Relaxed structures: Pnma MoO3(100) on Fm-3m CaF2(110)

3 cells of MoO3(100) on 2 of CaF2(110), with [001] along [1-10]; the film is strained by −1.6% and −1.9% in the plane and +2.3% along its normal. The learned potential PET-MAD placed the film on the substrate, for up to three pairs of terminations. DFT then relaxed up to 6 Å on each side of the interface, with the rest of the substrate held and the rest of the film rigid, and the same atoms of each slab alone.

The interface (20 Ca, 40 F, 18 Mo and 54 O atoms), relaxed in r2SCAN+rVV10:
132
Lattice="3.8374 0 0 0 10.8537 0 0 0 53.76" pbc="T T F"
F 0.003 1.426 6.887
F 0.003 4 6.895
F 0.003 6.853 6.887
F 0.003 9.427 6.895
Ca 1.921 2.713 7.075
Ca 1.921 8.14 7.075
Ca 0.001 0 8.746
Ca 0.001 5.427 8.746
F 1.921 1.349 8.85
F 1.921 6.775 8.85
F 1.921 4.078 8.851
F 1.921 9.505 8.851
F 0.001 1.355 10.733
F 0.001 4.071 10.734
F 0.001 6.782 10.733
F 0.001 9.498 10.734
Ca 1.919 2.713 10.769
Ca 1.919 8.14 10.769
Ca 0 0 12.663
F 1.919 1.357 12.663
F 1.919 4.07 12.663
Ca 0 5.427 12.663
F 1.919 6.784 12.663
F 1.919 9.497 12.663
F 0 1.357 14.582
Ca 1.919 2.713 14.582
F 0 4.07 14.582
F 0 6.784 14.582
Ca 1.919 8.14 14.582
F 0 9.497 14.582
Ca 0 0 16.5
F 1.919 1.357 16.5
F 1.919 4.07 16.5
Ca 0 5.427 16.5
F 1.919 6.784 16.5
F 1.919 9.497 16.5
F 0 1.357 18.419
Ca 1.919 2.713 18.419
F 0 4.07 18.419
F 0 6.784 18.419
Ca 1.919 8.14 18.419
F 0 9.497 18.419
Ca 3.836 0.006 20.307
Ca 3.836 5.419 20.306
F 1.917 6.778 20.329
F 1.917 9.501 20.33
F 1.917 1.363 20.353
F 1.918 4.063 20.352
F 3.835 1.366 22.241
F 3.835 4.055 22.238
F 3.834 6.79 22.204
F 3.834 9.487 22.205
Ca 1.915 8.139 22.297
Ca 1.916 2.711 22.354
Ca 3.835 5.444 23.998
Ca 3.834 10.831 24.002
F 1.914 6.732 24.142
F 1.913 9.543 24.142
F 1.915 1.281 24.226
F 1.915 4.139 24.225
O 3.769 2.667 26.386
O 3.774 6.191 26.417
O 3.774 10.012 26.415
Mo 3.639 2.671 28.041
Mo 3.63 6.277 28.079
Mo 3.63 9.92 28.076
O 1.898 2.671 28.301
O 1.896 6.288 28.321
O 1.897 9.907 28.319
O 0.079 8.099 28.602
O 0.079 0.867 28.657
O 0.079 4.475 28.655
O 0.029 2.671 30.519
O 0.029 6.293 30.484
O 0.029 9.902 30.485
O 2.049 0.855 30.819
O 2.048 4.486 30.819
O 2.047 8.097 30.814
Mo 0.316 0.863 31.067
Mo 0.315 4.478 31.067
Mo 0.313 8.098 31.067
O 0.18 0.862 32.731
O 0.18 4.48 32.731
O 0.18 8.098 32.731
O 2.099 2.668 33.367
O 2.099 6.286 33.367
O 2.099 9.904 33.367
Mo 2.23 2.688 35.036
Mo 2.23 6.305 35.036
Mo 2.23 9.923 35.036
O 0.125 2.733 35.29
O 0.125 6.351 35.29
O 0.125 9.969 35.29
O 1.945 0.895 35.605
O 1.945 4.513 35.605
O 1.945 8.131 35.605
O 1.979 2.698 37.454
O 1.979 6.316 37.454
O 1.979 9.934 37.454
O 3.799 0.869 37.776
O 3.799 4.487 37.776
O 3.799 8.104 37.776
Mo 1.694 0.898 38.026
Mo 1.694 4.516 38.026
Mo 1.694 8.134 38.026
O 1.821 0.909 39.694
O 1.821 4.527 39.694
O 1.821 8.145 39.694
O 3.74 2.718 40.337
O 3.74 6.336 40.337
O 3.74 9.954 40.337
Mo 3.614 2.716 42.003
Mo 3.614 6.334 42.003
Mo 3.614 9.952 42.003
O 1.883 2.715 42.265
O 1.883 6.333 42.265
O 1.883 9.951 42.265
O 0.059 0.906 42.569
O 0.059 4.524 42.569
O 0.059 8.142 42.569
O 0.011 2.715 44.435
O 0.011 6.333 44.435
O 0.011 9.951 44.435
O 2.025 0.907 44.769
O 2.025 4.525 44.769
O 2.025 8.143 44.769
Mo 0.287 0.903 45.017
Mo 0.287 4.521 45.017
Mo 0.287 8.139 45.017
O 0.153 0.904 46.677
O 0.153 4.522 46.677
O 0.153 8.14 46.677

The strained slab of Pnma MoO3(100) alone (18 Mo and 54 O atoms), relaxed in r2SCAN+rVV10:
72
Lattice="3.8374 0 0 0 10.8537 0 0 0 33.6" pbc="T T F"
O 0.155 2.662 6.702
O 3.733 6.282 6.718
O 3.733 9.895 6.718
Mo 0.296 2.662 8.36
Mo 3.601 6.279 8.378
Mo 3.601 9.898 8.378
O 2.038 2.663 8.613
O 1.863 6.28 8.632
O 1.863 9.9 8.632
O 0.052 0.854 8.946
O 0.052 4.472 8.947
O 0.046 8.09 8.951
O 0.041 2.662 10.815
O 0.002 6.28 10.819
O 0.001 9.897 10.819
O 2.023 0.851 11.139
O 2.023 4.472 11.139
O 2.02 8.089 11.139
Mo 0.287 0.851 11.392
Mo 0.287 4.472 11.392
Mo 0.286 8.088 11.391
O 0.153 0.853 13.056
O 0.153 4.471 13.056
O 0.153 8.089 13.056
O 2.072 2.659 13.692
O 2.072 6.277 13.692
O 2.072 9.895 13.692
Mo 2.204 2.679 15.36
Mo 2.204 6.297 15.36
Mo 2.204 9.915 15.36
O 0.098 2.724 15.614
O 0.098 6.342 15.614
O 0.098 9.96 15.614
O 1.918 0.886 15.93
O 1.918 4.504 15.93
O 1.918 8.122 15.93
O 1.953 2.69 17.779
O 1.953 6.308 17.779
O 1.953 9.925 17.779
O 3.772 0.86 18.1
O 3.772 4.478 18.1
O 3.772 8.096 18.1
Mo 1.667 0.889 18.351
Mo 1.667 4.507 18.351
Mo 1.667 8.125 18.351
O 1.795 0.901 20.019
O 1.795 4.519 20.019
O 1.795 8.137 20.019
O 3.713 2.709 20.661
O 3.713 6.327 20.661
O 3.713 9.945 20.661
Mo 3.587 2.708 22.328
Mo 3.587 6.326 22.328
Mo 3.587 9.944 22.328
O 1.856 2.707 22.589
O 1.856 6.325 22.589
O 1.856 9.943 22.589
O 0.032 0.898 22.893
O 0.032 4.516 22.893
O 0.032 8.134 22.893
O 3.821 2.706 24.759
O 3.821 6.324 24.759
O 3.821 9.942 24.759
O 1.998 0.898 25.093
O 1.998 4.516 25.093
O 1.998 8.134 25.093
Mo 0.26 0.894 25.342
Mo 0.26 4.512 25.342
Mo 0.26 8.13 25.342
O 0.126 0.896 27.002
O 0.126 4.514 27.002
O 0.126 8.132 27.002
